Relaxed structures from a DFT study of an adlayer of NH2 on Si-terminated C54-TiSi2(111)

They can include metastable forms and reference structures, such as a clean host or a free molecule. Learned potentials proposed many of the starting structures, and made any amorphous part.

A slab (H16N8Si48Ti24), relaxed in rev-vdW-DF2 with the first 30 atoms held:
96
Lattice="11.8869 0 0 -3.2621 11.4608 0 0 0 25" pbc="T T F"
Si 0.07 2.651 6
Si 6.014 2.651 6
Si 2.945 6.471 6
Si 8.889 6.471 6
Si -0.123 10.292 6
Si 5.82 10.292 6
Si 3.042 1.896 6.934
Si 8.986 1.896 6.934
Si -0.026 5.716 6.934
Si 5.917 5.716 6.934
Si 2.849 9.536 6.934
Si 8.792 9.536 6.934
Ti 5.072 0.384 7.256
Ti 11.016 0.384 7.256
Ti 2.004 4.204 7.256
Ti 7.947 4.204 7.256
Ti -1.065 8.024 7.256
Ti 4.879 8.024 7.256
Ti -0.968 3.448 8.19
Ti 4.975 3.448 8.19
Ti 1.907 7.269 8.19
Ti 7.85 7.269 8.19
Ti -1.162 11.089 8.19
Ti 4.782 11.089 8.19
Si 1.062 1.936 8.512
Si 7.005 1.936 8.512
Si 3.937 5.757 8.512
Si 9.88 5.757 8.512
Si 0.868 9.577 8.512
Si 6.812 9.577 8.512
Si 3.983 1.181 9.442
Si 0.943 5.026 9.446
Si 6.899 5.024 9.447
Si 3.814 8.835 9.45
Si 9.948 1.193 9.454
Si -2.131 8.827 9.452
Si 2.922 3.446 9.692
Si 8.877 3.445 9.73
Si -0.138 7.262 9.726
Si 5.811 7.25 9.732
Si 2.721 11.084 9.713
Si 8.692 11.072 9.72
Si 5.702 10.324 10.542
Si -0.056 2.695 10.559
Si 5.923 2.704 10.566
Si 2.862 6.534 10.672
Si 8.802 6.528 10.669
Si -0.244 10.347 10.665
Ti 4.879 4.984 11.036
Ti 1.772 8.816 11.038
Ti 7.715 8.822 11.044
Ti 1.965 1.194 11.058
Ti 7.938 1.162 11.116
Ti -1.071 4.974 11.085
Ti 10.951 0.4 11.893
Ti 1.915 4.206 11.889
Ti -1.186 8.019 11.938
Ti 4.924 0.339 11.953
Ti 7.865 4.223 11.96
Ti 4.761 7.986 11.964
Si 3.943 2.718 12.142
Si 9.917 2.678 12.195
Si 0.868 6.482 12.162
Si 6.843 6.535 12.19
Si 3.678 10.313 12.158
Si -2.171 10.374 12.195
Si 6.287 2.3 12.909
Si 6.024 10.207 12.904
Si 0.351 2.483 13.107
Si 0.385 9.531 13.305
Si 3.461 5.635 13.383
Si 9.458 5.713 13.37
N 3.787 7.369 13.845
N 9.585 7.461 13.817
N 0.616 11.251 13.841
H 8.724 8.013 13.854
H 3.037 0.356 13.981
N 7.013 3.547 13.97
H 2.989 7.972 14.088
H 6.368 4.225 14.4
H 7.763 3.288 14.617
H 4.49 7.441 14.589
H -1.739 7.657 14.65
H 1.247 11.365 14.639
H 10.594 4.133 14.841
N 4.231 4.911 14.81
N 10.069 5.013 14.84
H 0.922 7.744 14.844
N 1.01 8.758 14.772
N 0.32 2.412 14.874
H 4.095 3.904 14.91
H -0.089 1.607 15.349
H 1.082 2.823 15.413
H 4.16 5.374 15.718
H 10.26 5.559 15.678
H 1.003 9.206 15.69

A slab (H20N10Si48Ti24), relaxed in rev-vdW-DF2 with the first 30 atoms held:
102
Lattice="11.8869 0 0 -3.2621 11.4608 0 0 0 25" pbc="T T F"
Si 0.07 2.651 6
Si 6.014 2.651 6
Si 2.945 6.471 6
Si 8.889 6.471 6
Si -0.123 10.292 6
Si 5.82 10.292 6
Si 3.042 1.896 6.934
Si 8.986 1.896 6.934
Si -0.026 5.716 6.934
Si 5.917 5.716 6.934
Si 2.849 9.536 6.934
Si 8.792 9.536 6.934
Ti 5.072 0.384 7.256
Ti 11.016 0.384 7.256
Ti 2.004 4.204 7.256
Ti 7.947 4.204 7.256
Ti -1.065 8.024 7.256
Ti 4.879 8.024 7.256
Ti -0.968 3.448 8.19
Ti 4.975 3.448 8.19
Ti 1.907 7.269 8.19
Ti 7.85 7.269 8.19
Ti -1.162 11.089 8.19
Ti 4.782 11.089 8.19
Si 1.062 1.936 8.512
Si 7.005 1.936 8.512
Si 3.937 5.757 8.512
Si 9.88 5.757 8.512
Si 0.868 9.577 8.512
Si 6.812 9.577 8.512
Si 3.96 1.203 9.426
Si 9.945 1.195 9.433
Si 0.932 5.038 9.435
Si -2.13 8.842 9.434
Si 6.926 5.026 9.45
Si 3.794 8.825 9.459
Si 8.892 3.438 9.716
Si 2.904 3.48 9.701
Si 5.802 7.237 9.716
Si -0.135 7.264 9.715
Si 8.677 11.075 9.703
Si 2.705 11.091 9.768
Si 5.959 2.717 10.532
Si 5.725 10.344 10.542
Si -0.059 2.691 10.559
Si 8.819 6.521 10.637
Si -0.225 10.359 10.637
Si 2.884 6.504 10.808
Ti 7.718 8.812 11.023
Ti 1.945 1.189 11.051
Ti 7.951 1.173 11.096
Ti -1.075 4.96 11.056
Ti 4.907 4.953 11.068
Ti 1.777 8.817 11.085
Ti 10.944 0.394 11.911
Ti 7.918 4.222 11.928
Ti -1.223 8.003 11.914
Ti 4.818 8.003 11.938
Si 3.968 2.681 12.043
Ti 1.841 4.14 11.964
Ti 4.948 0.3 12.108
Si 0.801 6.512 12.094
Si 6.873 6.496 12.125
Si -2.204 10.331 12.111
Si 9.934 2.681 12.188
Si 3.754 10.288 12.309
Si 6.311 2.364 12.86
Si 6.187 9.922 12.85
Si 0.363 2.375 13.118
Si 3.886 5.522 13.204
Si 9.468 5.699 13.342
Si 0.242 9.618 13.252
H 2.636 0.405 13.793
N 9.575 7.442 13.805
H 8.705 7.98 13.826
N 0.267 11.363 13.788
N 3.906 7.207 13.877
N 3.03 10.894 13.868
N 7.012 3.598 13.957
N 6.882 11.176 13.959
N 2.584 4.622 14.095
H 3.021 7.682 14.094
H 6.394 4.325 14.331
H 6.823 0.113 14.417
H 9.517 0.392 14.403
H 2.621 10.166 14.473
H 7.761 3.363 14.611
H 2.857 3.765 14.579
H -1.751 7.656 14.633
H 7.606 10.862 14.611
H 4.028 0.09 14.663
H 1.917 5.156 14.659
H 4.553 7.34 14.659
H 10.56 4.105 14.794
N 10.069 4.999 14.833
H 0.823 7.901 14.824
N 0.86 8.921 14.789
N 0.552 2.126 14.872
H -0.014 1.455 15.388
H 0.872 2.873 15.487
H -1.55 5.547 15.649
H 0.591 9.323 15.69

A slab (H20N10Si48Ti24), relaxed in rev-vdW-DF2 with the first 30 atoms held:
102
Lattice="11.8869 0 0 -3.2621 11.4608 0 0 0 25" pbc="T T F"
Si 0.07 2.651 6
Si 6.014 2.651 6
Si 2.945 6.471 6
Si 8.889 6.471 6
Si -0.123 10.292 6
Si 5.82 10.292 6
Si 3.042 1.896 6.934
Si 8.986 1.896 6.934
Si -0.026 5.716 6.934
Si 5.917 5.716 6.934
Si 2.849 9.536 6.934
Si 8.792 9.536 6.934
Ti 5.072 0.384 7.256
Ti 11.016 0.384 7.256
Ti 2.004 4.204 7.256
Ti 7.947 4.204 7.256
Ti -1.065 8.024 7.256
Ti 4.879 8.024 7.256
Ti -0.968 3.448 8.19
Ti 4.975 3.448 8.19
Ti 1.907 7.269 8.19
Ti 7.85 7.269 8.19
Ti -1.162 11.089 8.19
Ti 4.782 11.089 8.19
Si 1.062 1.936 8.512
Si 7.005 1.936 8.512
Si 3.937 5.757 8.512
Si 9.88 5.757 8.512
Si 0.868 9.577 8.512
Si 6.812 9.577 8.512
Si 3.957 1.203 9.426
Si 9.944 1.196 9.432
Si 0.931 5.038 9.436
Si -2.129 8.842 9.435
Si 6.926 5.027 9.451
Si 3.797 8.826 9.459
Si 8.89 3.439 9.714
Si 2.906 3.482 9.703
Si 5.802 7.238 9.716
Si -0.135 7.264 9.716
Si 8.678 11.075 9.707
Si 2.703 11.09 9.765
Si 5.955 2.716 10.529
Si 5.728 10.347 10.543
Si -0.057 2.687 10.555
Si 8.821 6.518 10.64
Si -0.226 10.36 10.639
Si 2.886 6.505 10.807
Ti 7.721 8.812 11.023
Ti 1.944 1.191 11.059
Ti 7.947 1.172 11.091
Ti -1.073 4.954 11.065
Ti 4.909 4.953 11.072
Ti 1.78 8.818 11.083
Ti 10.944 0.399 11.914
Ti 7.915 4.227 11.926
Ti -1.224 8.002 11.915
Ti 4.821 8.006 11.936
Ti 1.843 4.138 11.964
Ti 4.954 0.299 12.107
Si 3.968 2.681 12.05
Si 0.804 6.513 12.09
Si 6.873 6.498 12.126
Si -2.204 10.333 12.118
Si 9.91 2.675 12.171
Si 3.757 10.29 12.308
Si 6.308 2.37 12.857
Si 6.194 9.919 12.85
Si 0.304 2.442 13.121
Si 3.877 5.539 13.198
Si 0.256 9.606 13.248
Si 9.474 5.685 13.359
H 2.64 0.388 13.762
N 9.575 7.435 13.804
H 8.705 7.974 13.821
N 0.274 11.352 13.786
N 3.903 7.22 13.876
N 3.04 10.897 13.869
N 7.023 3.591 13.959
N 6.878 11.18 13.959
N 2.587 4.629 14.097
H 3.022 7.701 14.094
H 6.415 4.321 14.343
H 6.834 0.117 14.415
H 9.508 0.391 14.402
H 2.635 10.169 14.477
H 7.779 3.348 14.603
H 2.887 3.783 14.585
H -1.752 7.653 14.632
H 7.601 10.869 14.613
H 4.022 0.086 14.666
H 1.913 5.151 14.665
H 4.553 7.349 14.656
N 10.077 5.001 14.848
H 0.824 7.891 14.825
N 0.877 8.912 14.787
N 0.259 2.345 14.904
H 10.578 4.108 14.862
H -0.097 1.512 15.373
H 0.982 2.787 15.473
H 10.275 5.557 15.679
H 0.607 9.316 15.688

A slab (H20N10Si48Ti24), relaxed in rev-vdW-DF2 with the first 30 atoms held:
102
Lattice="11.8869 0 0 -3.2621 11.4608 0 0 0 25" pbc="T T F"
Si 0.07 2.651 6
Si 6.014 2.651 6
Si 2.945 6.471 6
Si 8.889 6.471 6
Si -0.123 10.292 6
Si 5.82 10.292 6
Si 3.042 1.896 6.934
Si 8.986 1.896 6.934
Si -0.026 5.716 6.934
Si 5.917 5.716 6.934
Si 2.849 9.536 6.934
Si 8.792 9.536 6.934
Ti 5.072 0.384 7.256
Ti 11.016 0.384 7.256
Ti 2.004 4.204 7.256
Ti 7.947 4.204 7.256
Ti -1.065 8.024 7.256
Ti 4.879 8.024 7.256
Ti -0.968 3.448 8.19
Ti 4.975 3.448 8.19
Ti 1.907 7.269 8.19
Ti 7.85 7.269 8.19
Ti -1.162 11.089 8.19
Ti 4.782 11.089 8.19
Si 1.062 1.936 8.512
Si 7.005 1.936 8.512
Si 3.937 5.757 8.512
Si 9.88 5.757 8.512
Si 0.868 9.577 8.512
Si 6.812 9.577 8.512
Si 9.942 1.208 9.442
Si 0.908 5.027 9.421
Si 6.846 5.039 9.423
Si -2.122 8.85 9.441
Si 3.983 1.198 9.451
Si 3.837 8.853 9.462
Si 2.91 3.473 9.75
Si 8.844 3.477 9.681
Si -0.142 7.273 9.718
Si 5.818 7.27 9.716
Si 8.671 11.078 9.708
Si 2.703 11.075 9.752
Si -0.005 2.716 10.528
Si 5.895 2.692 10.517
Si 2.865 6.529 10.513
Si 8.81 6.544 10.607
Si -0.217 10.351 10.658
Si 5.745 10.378 10.662
Ti 1.959 1.175 11.044
Ti 7.901 1.201 11.031
Ti 7.734 8.815 11.003
Ti -1.064 4.986 11.13
Ti 1.817 8.808 11.106
Ti 4.909 4.975 11.153
Ti 10.908 0.347 11.932
Ti 7.788 4.133 11.93
Ti -1.191 8.034 11.924
Ti 4.874 8.073 11.924
Si 9.802 2.66 12.016
Ti 1.91 4.214 12.003
Ti 4.922 0.305 12.074
Si -2.212 10.325 12.149
Si 0.845 6.531 12.179
Si 6.92 6.519 12.191
Si 3.78 10.32 12.243
Si 3.899 2.667 12.318
Si 3.152 6.346 12.837
Si 0.142 2.584 12.896
Si 6.193 2.526 13.062
Si 9.251 5.878 13.068
Si 6.486 9.516 13.297
Si 0.376 9.551 13.276
H 2.647 0.27 13.8
N 3.014 3.297 13.812
N 3.104 11.011 13.764
N 0.318 11.307 13.801
N 6.634 11.253 13.822
N 9.781 7.37 13.897
H 9.046 0.338 13.975
N 4.051 7.372 14.004
N 8.701 4.582 14.191
H 6.774 0.33 14.296
H 9.069 8.023 14.263
H 2.468 2.641 14.376
H 3.527 3.94 14.419
H 2.699 10.307 14.401
H 9.38 3.9 14.54
H 3.54 8.093 14.524
H 4.757 6.924 14.592
H -1.366 7.231 14.591
H 7.273 11.399 14.609
H 4.056 0.05 14.684
N 6.387 2.281 14.837
H 1.211 7.92 14.828
N 7.177 8.81 14.783
N 1.112 8.938 14.8
H 8.023 4.839 14.916
H 7.048 7.802 14.88
H 6.998 2.931 15.331
H 5.548 2.11 15.397
H 0.731 9.27 15.69
H 7.031 9.276 15.68

A slab (H20N10Si48Ti24), relaxed in rev-vdW-DF2 with the first 30 atoms held:
102
Lattice="11.8869 0 0 -3.2621 11.4608 0 0 0 25" pbc="T T F"
Si 0.07 2.651 6
Si 6.014 2.651 6
Si 2.945 6.471 6
Si 8.889 6.471 6
Si -0.123 10.292 6
Si 5.82 10.292 6
Si 3.042 1.896 6.934
Si 8.986 1.896 6.934
Si -0.026 5.716 6.934
Si 5.917 5.716 6.934
Si 2.849 9.536 6.934
Si 8.792 9.536 6.934
Ti 5.072 0.384 7.256
Ti 11.016 0.384 7.256
Ti 2.004 4.204 7.256
Ti 7.947 4.204 7.256
Ti -1.065 8.024 7.256
Ti 4.879 8.024 7.256
Ti -0.968 3.448 8.19
Ti 4.975 3.448 8.19
Ti 1.907 7.269 8.19
Ti 7.85 7.269 8.19
Ti -1.162 11.089 8.19
Ti 4.782 11.089 8.19
Si 1.062 1.936 8.512
Si 7.005 1.936 8.512
Si 3.937 5.757 8.512
Si 9.88 5.757 8.512
Si 0.868 9.577 8.512
Si 6.812 9.577 8.512
Si 9.938 1.217 9.443
Si 0.914 5.032 9.413
Si -2.139 8.839 9.449
Si 3.991 1.204 9.452
Si 6.867 5.03 9.454
Si 3.82 8.863 9.452
Si 2.903 3.461 9.742
Si 8.866 3.481 9.717
Si -0.145 7.28 9.725
Si 5.805 7.266 9.702
Si 8.67 11.077 9.692
Si 2.713 11.094 9.769
Si -0.026 2.706 10.528
Si 5.931 2.683 10.52
Si 2.865 6.548 10.507
Si 5.713 10.369 10.549
Si 8.823 6.516 10.715
Si -0.206 10.355 10.659
Ti 1.968 1.169 11.021
Ti 7.697 8.821 11.029
Ti 7.95 1.21 11.126
Ti 4.856 4.938 11.118
Ti -1.024 4.967 11.145
Ti 1.826 8.825 11.125
Ti 10.905 0.362 11.875
Ti -1.212 8.015 11.938
Ti 4.834 8.114 11.893
Ti 1.92 4.205 11.997
Ti 7.863 4.234 11.977
Si 6.744 6.532 12.025
Ti 4.934 0.312 12.102
Si 9.837 2.669 12.136
Si -2.217 10.325 12.12
Si 0.858 6.534 12.169
Si 3.898 2.664 12.314
Si 3.832 10.376 12.344
Si 3.161 6.338 12.828
Si 0.233 2.47 12.876
Si 6.204 2.578 13.047
Si 6.257 10.004 13.102
Si 0.353 9.564 13.274
Si 10.088 5.599 13.554
H 2.608 0.283 13.778
N 3.039 3.311 13.817
N 9.707 7.346 13.848
H 8.734 7.669 13.81
N 3.043 11.052 13.828
N 0.281 11.325 13.792
N 4.053 7.406 13.975
N 8.495 4.813 14.061
H 6.793 0.316 14.365
H 2.51 2.658 14.403
H 3.584 3.945 14.406
H 3.49 8.081 14.505
H 2.641 10.341 14.459
H 8.67 3.958 14.599
H 7.844 5.408 14.583
H 4.765 6.97 14.566
H 4 0.065 14.687
H 0.072 4.656 14.684
H -1.736 7.723 14.69
N 6.293 2.438 14.835
N 1.006 8.924 14.815
N 6.474 9.731 14.83
N -0.683 5.315 14.888
H 1.001 7.9 14.871
H 5.453 2.134 15.332
H 6.738 3.188 15.364
H 5.796 9.193 15.369
H 6.893 10.464 15.401
H 0.645 9.307 15.693
H -1.077 5.118 15.811

A slab (H24N12Si48Ti24), relaxed in rev-vdW-DF2 with the first 30 atoms held:
108
Lattice="11.8869 0 0 -3.2621 11.4608 0 0 0 25" pbc="T T F"
Si 0.07 2.651 6
Si 6.014 2.651 6
Si 2.945 6.471 6
Si 8.889 6.471 6
Si -0.123 10.292 6
Si 5.82 10.292 6
Si 3.042 1.896 6.934
Si 8.986 1.896 6.934
Si -0.026 5.716 6.934
Si 5.917 5.716 6.934
Si 2.849 9.536 6.934
Si 8.792 9.536 6.934
Ti 5.072 0.384 7.256
Ti 11.016 0.384 7.256
Ti 2.004 4.204 7.256
Ti 7.947 4.204 7.256
Ti -1.065 8.024 7.256
Ti 4.879 8.024 7.256
Ti -0.968 3.448 8.19
Ti 4.975 3.448 8.19
Ti 1.907 7.269 8.19
Ti 7.85 7.269 8.19
Ti -1.162 11.089 8.19
Ti 4.782 11.089 8.19
Si 1.062 1.936 8.512
Si 7.005 1.936 8.512
Si 3.937 5.757 8.512
Si 9.88 5.757 8.512
Si 0.868 9.577 8.512
Si 6.812 9.577 8.512
Si 3.973 1.198 9.442
Si 9.934 1.199 9.438
Si 0.959 5.041 9.425
Si 6.902 5.022 9.43
Si -2.141 8.853 9.424
Si 3.81 8.843 9.452
Si 8.86 3.453 9.683
Si 5.788 7.247 9.665
Si -0.166 7.263 9.673
Si 2.707 11.081 9.748
Si 8.662 11.078 9.701
Si 2.893 3.464 9.754
Si -0.052 2.669 10.483
Si 5.911 2.656 10.485
Si -0.233 10.364 10.634
Si 8.822 6.523 10.71
Si 5.728 10.386 10.665
Si 2.892 6.517 10.752
Ti 1.948 1.17 11.024
Ti -1.063 4.941 11.031
Ti 7.719 8.797 10.98
Ti 7.906 1.21 11.06
Ti 4.909 4.895 11.066
Ti 1.77 8.825 11.074
Ti 4.864 8.119 11.842
Ti 10.886 0.328 11.935
Ti 7.889 4.237 11.895
Ti -1.177 8.061 11.864
Ti 4.943 0.358 12.053
Si 9.765 2.647 12.147
Ti 1.947 4.24 12.07
Si 0.818 6.522 12.118
Si 6.771 6.511 12.147
Si -2.228 10.315 12.145
Si 3.894 2.685 12.306
Si 3.727 10.303 12.259
Si 0.186 2.522 12.811
Si 6.209 2.606 12.966
Si 4.466 6.163 13.243
Si 0.337 9.626 13.23
Si 10.254 5.593 13.297
Si 6.352 9.373 13.398
N 7.505 5.625 13.618
N 1.492 5.79 13.64
H 2.616 0.346 13.73
N 0.284 11.379 13.748
N 2.987 3.214 13.801
N -1.932 7.297 13.839
N 3.08 11.074 13.772
N 6.668 11.127 13.833
H 9.118 0.26 14.019
H 9.045 7.768 13.97
H 2.289 6.258 14.089
H 6.794 5.199 14.221
H 8.119 6.169 14.229
H 6.865 0.342 14.263
H 2.419 2.535 14.31
H 0.836 5.426 14.345
H 3.38 3.908 14.446
H 2.701 10.383 14.439
H 4.009 0.121 14.639
H -1.318 7.597 14.604
H 7.345 11.257 14.59
N 6.271 2.767 14.773
H 1.246 8.03 14.835
N 7.197 8.646 14.793
N 0.957 9.005 14.774
H -1.048 3.929 14.936
N -1.21 4.935 14.864
N 4.662 5.524 14.875
H 5.096 4.613 15.083
H 6.815 7.739 15.066
H 7.197 2.885 15.193
H 5.701 2.145 15.353
H 7.364 9.209 15.63
H 10.305 5.332 15.726
H 4.667 6.153 15.677
H 0.68 9.377 15.682

A slab (H24N12Si48Ti24), relaxed in rev-vdW-DF2 with the first 30 atoms held:
108
Lattice="11.8869 0 0 -3.2621 11.4608 0 0 0 25" pbc="T T F"
Si 0.07 2.651 6
Si 6.014 2.651 6
Si 2.945 6.471 6
Si 8.889 6.471 6
Si -0.123 10.292 6
Si 5.82 10.292 6
Si 3.042 1.896 6.934
Si 8.986 1.896 6.934
Si -0.026 5.716 6.934
Si 5.917 5.716 6.934
Si 2.849 9.536 6.934
Si 8.792 9.536 6.934
Ti 5.072 0.384 7.256
Ti 11.016 0.384 7.256
Ti 2.004 4.204 7.256
Ti 7.947 4.204 7.256
Ti -1.065 8.024 7.256
Ti 4.879 8.024 7.256
Ti -0.968 3.448 8.19
Ti 4.975 3.448 8.19
Ti 1.907 7.269 8.19
Ti 7.85 7.269 8.19
Ti -1.162 11.089 8.19
Ti 4.782 11.089 8.19
Si 1.062 1.936 8.512
Si 7.005 1.936 8.512
Si 3.937 5.757 8.512
Si 9.88 5.757 8.512
Si 0.868 9.577 8.512
Si 6.812 9.577 8.512
Si 9.94 1.193 9.423
Si 0.952 5.035 9.42
Si 6.917 5.013 9.436
Si -2.142 8.853 9.42
Si 3.995 1.194 9.456
Si 3.802 8.835 9.456
Si 8.872 3.447 9.693
Si 5.785 7.234 9.661
Si -0.165 7.268 9.671
Si 8.663 11.079 9.687
Si 2.883 3.452 9.765
Si 2.713 11.086 9.754
Si 5.939 2.666 10.476
Si -0.051 2.701 10.554
Si -0.235 10.362 10.641
Si 5.714 10.368 10.648
Si 8.817 6.535 10.697
Si 2.882 6.504 10.76
Ti 1.942 1.169 11.018
Ti 7.949 1.209 11.03
Ti 4.905 4.906 11.05
Ti -1.088 4.967 10.973
Ti 7.715 8.795 10.975
Ti 1.761 8.823 11.08
Ti 4.855 8.105 11.837
Ti 10.859 0.304 11.894
Ti 7.973 4.235 11.938
Ti -1.174 8.067 11.866
Ti 4.927 0.33 12.061
Ti 1.828 4.141 12.091
Si 0.801 6.488 12.117
Si 6.786 6.514 12.139
Si -2.234 10.32 12.124
Si 9.966 2.678 12.18
Si 3.726 10.295 12.247
Si 3.843 2.677 12.305
Si 6.209 2.614 12.8
Si 0.342 2.198 13.072
Si 4.506 6.147 13.24
Si 10.231 5.587 13.27
Si 0.345 9.611 13.255
Si 6.34 9.387 13.37
N 1.454 5.73 13.638
N 7.553 5.68 13.615
H 2.656 0.356 13.808
N 3.005 3.231 13.806
N -1.902 7.296 13.837
N 3.11 11.08 13.762
N 6.596 11.149 13.793
N 0.309 11.361 13.775
H 9.024 0.272 13.892
H 9.091 7.792 13.986
H 2.284 6.155 14.072
H 6.874 0.385 14.218
H 6.854 5.221 14.208
H 8.123 6.264 14.23
H 2.509 2.539 14.38
H 3.406 3.966 14.39
H 0.785 5.409 14.353
H 2.751 10.404 14.453
H 4.081 0.104 14.64
H -1.263 7.576 14.59
H 7.195 11.322 14.605
N 0.725 1.685 14.772
N -1.219 4.907 14.835
H 1.291 8.008 14.836
N 7.201 8.688 14.774
N 0.971 8.974 14.786
H 10.7 3.887 14.88
N 4.749 5.535 14.884
H 0.515 0.732 15.071
H 5.043 4.587 15.131
H 6.804 7.793 15.067
H 0.606 2.336 15.552
H 7.359 9.268 15.601
H 10.25 5.302 15.678
H 4.686 6.145 15.697
H 0.733 9.35 15.703

A slab (H24N12Si48Ti24), relaxed in rev-vdW-DF2 with the first 30 atoms held:
108
Lattice="11.8869 0 0 -3.2621 11.4608 0 0 0 25" pbc="T T F"
Si 0.07 2.651 6
Si 6.014 2.651 6
Si 2.945 6.471 6
Si 8.889 6.471 6
Si -0.123 10.292 6
Si 5.82 10.292 6
Si 3.042 1.896 6.934
Si 8.986 1.896 6.934
Si -0.026 5.716 6.934
Si 5.917 5.716 6.934
Si 2.849 9.536 6.934
Si 8.792 9.536 6.934
Ti 5.072 0.384 7.256
Ti 11.016 0.384 7.256
Ti 2.004 4.204 7.256
Ti 7.947 4.204 7.256
Ti -1.065 8.024 7.256
Ti 4.879 8.024 7.256
Ti -0.968 3.448 8.19
Ti 4.975 3.448 8.19
Ti 1.907 7.269 8.19
Ti 7.85 7.269 8.19
Ti -1.162 11.089 8.19
Ti 4.782 11.089 8.19
Si 1.062 1.936 8.512
Si 7.005 1.936 8.512
Si 3.937 5.757 8.512
Si 9.88 5.757 8.512
Si 0.868 9.577 8.512
Si 6.812 9.577 8.512
Si 3.971 1.207 9.438
Si 9.925 1.191 9.437
Si 0.953 5.038 9.418
Si 6.916 5.032 9.43
Si 3.81 8.835 9.446
Si -2.13 8.85 9.43
Si 8.859 3.449 9.7
Si 2.881 3.463 9.736
Si -0.166 7.257 9.665
Si 5.785 7.267 9.7
Si 2.699 11.083 9.714
Si 8.658 11.072 9.698
Si 5.91 2.643 10.485
Si -0.073 2.657 10.465
Si -0.215 10.384 10.616
Si 2.877 6.512 10.728
Si 8.818 6.515 10.714
Si 5.769 10.37 10.834
Ti 1.939 1.184 11.011
Ti -1.064 4.939 11.036
Ti 4.895 4.877 11.01
Ti 1.762 8.808 11.044
Ti 7.763 8.797 11.048
Ti 7.918 1.205 11.062
Ti 10.947 0.4 11.917
Ti 7.872 4.251 11.915
Ti -1.145 8.073 11.851
Ti 4.763 8.068 11.935
Ti 4.929 0.39 12.017
Ti 1.972 4.267 12.054
Si 0.814 6.523 12.111
Si -2.169 10.349 12.112
Si 3.627 10.326 12.099
Si 9.72 2.645 12.2
Si 6.743 6.521 12.152
Si 3.889 2.689 12.288
Si 0.148 2.652 12.785
Si 6.203 2.604 12.97
Si 4.355 5.982 13.167
Si 0.38 9.624 13.217
Si 10.262 5.625 13.296
Si 7.012 9.422 13.299
N 7.452 5.644 13.632
N 1.51 5.814 13.635
H 2.662 0.343 13.723
H 8.996 7.811 13.714
N 3.17 11.045 13.7
N 0.332 11.379 13.738
N 2.953 3.172 13.781
N -1.983 7.316 13.807
N 5.443 8.857 14.007
N 7.117 11.128 13.954
H 2.277 6.353 14.061
H 6.951 0.34 14.152
H 2.372 2.472 14.244
H 6.72 5.272 14.247
H 8.079 6.2 14.22
H 9.54 0.107 14.341
H 0.866 5.451 14.351
H 2.73 10.404 14.381
H 3.334 3.836 14.465
H 4.828 9.541 14.459
H 4.056 0.117 14.63
H -1.484 7.67 14.628
H 5.527 8.038 14.609
H 7.907 11.313 14.573
N 6.25 2.727 14.779
N 4.633 5.427 14.823
H 1.257 8.042 14.831
N 1.052 9.039 14.766
N -1.191 5.006 14.88
H -1.034 4.001 14.965
H 5.086 4.53 15.057
H 7.163 2.887 15.211
H 5.698 2.08 15.348
H 4.527 6.035 15.633
H 10.277 5.399 15.723
H 0.683 9.387 15.653

A slab (H28N14Si48Ti24), relaxed in rev-vdW-DF2 with the first 30 atoms held:
114
Lattice="11.8869 0 0 -3.2621 11.4608 0 0 0 25" pbc="T T F"
Si 0.07 2.651 6
Si 6.014 2.651 6
Si 2.945 6.471 6
Si 8.889 6.471 6
Si -0.123 10.292 6
Si 5.82 10.292 6
Si 3.042 1.896 6.934
Si 8.986 1.896 6.934
Si -0.026 5.716 6.934
Si 5.917 5.716 6.934
Si 2.849 9.536 6.934
Si 8.792 9.536 6.934
Ti 5.072 0.384 7.256
Ti 11.016 0.384 7.256
Ti 2.004 4.204 7.256
Ti 7.947 4.204 7.256
Ti -1.065 8.024 7.256
Ti 4.879 8.024 7.256
Ti -0.968 3.448 8.19
Ti 4.975 3.448 8.19
Ti 1.907 7.269 8.19
Ti 7.85 7.269 8.19
Ti -1.162 11.089 8.19
Ti 4.782 11.089 8.19
Si 1.062 1.936 8.512
Si 7.005 1.936 8.512
Si 3.937 5.757 8.512
Si 9.88 5.757 8.512
Si 0.868 9.577 8.512
Si 6.812 9.577 8.512
Si 3.989 1.2 9.425
Si 9.933 1.2 9.425
Si 0.974 5.016 9.43
Si 6.918 5.016 9.43
Si -2.141 8.847 9.447
Si 3.803 8.847 9.447
Si 2.921 3.449 9.701
Si 8.865 3.449 9.702
Si -0.155 7.234 9.668
Si 5.788 7.234 9.668
Si 2.707 11.098 9.742
Si 8.651 11.098 9.742
Si -0.049 2.68 10.536
Si 5.895 2.681 10.535
Si -0.21 10.384 10.63
Si 5.734 10.384 10.631
Si 2.85 6.519 10.724
Si 8.793 6.519 10.724
Ti 4.866 4.95 10.98
Ti -1.077 4.95 10.98
Ti 1.756 8.815 11.037
Ti 7.7 8.815 11.037
Ti 1.983 1.212 11.053
Ti 7.927 1.213 11.053
Ti -1.153 8.048 11.838
Ti 4.791 8.048 11.839
Ti 1.957 4.193 11.941
Ti 7.9 4.193 11.942
Ti 4.955 0.323 12.052
Ti 10.9 0.324 12.051
Si 4.003 2.699 12.183
Si 9.947 2.7 12.183
Si 0.793 6.462 12.151
Si 6.737 6.462 12.151
Si -2.218 10.279 12.216
Si 3.726 10.279 12.216
Si 0.375 2.452 13.029
Si 6.318 2.453 13.028
Si 4.243 5.64 13.231
Si 10.186 5.64 13.231
Si 0.303 9.581 13.215
Si 6.247 9.582 13.216
H 2.705 0.405 13.739
H 8.65 0.406 13.739
N 1.443 5.584 13.664
N 7.386 5.583 13.664
H 2.938 7.766 13.699
H 8.88 7.764 13.696
N 0.317 11.335 13.739
N 6.261 11.336 13.738
N 3.854 7.317 13.782
N 9.796 7.317 13.782
N -2.903 10.929 13.762
N 3.04 10.93 13.763
H 0.804 0.205 14.322
H 6.746 0.206 14.322
H 0.686 5.227 14.266
H 6.628 5.227 14.266
H 2.11 6.072 14.267
H 8.053 6.07 14.268
H 2.631 10.206 14.373
H 8.576 10.206 14.373
H 4.073 0.062 14.616
H 10.018 0.063 14.616
H -1.621 7.662 14.622
H 4.325 7.662 14.623
N 0.698 2.218 14.794
N 6.635 2.218 14.794
N -1.27 5.013 14.817
N 4.673 5.013 14.817
N 0.917 8.929 14.776
N 6.859 8.931 14.777
H -1.109 4.01 14.913
H 4.834 4.01 14.913
H 0.89 7.913 14.875
H 6.834 7.915 14.877
H 1.416 2.809 15.216
H 7.349 2.812 15.22
H -0.049 2.025 15.467
H 5.886 2.022 15.464
H 4.305 5.426 15.673
H 10.25 5.427 15.673
H 0.664 9.374 15.662
H 6.606 9.376 15.663
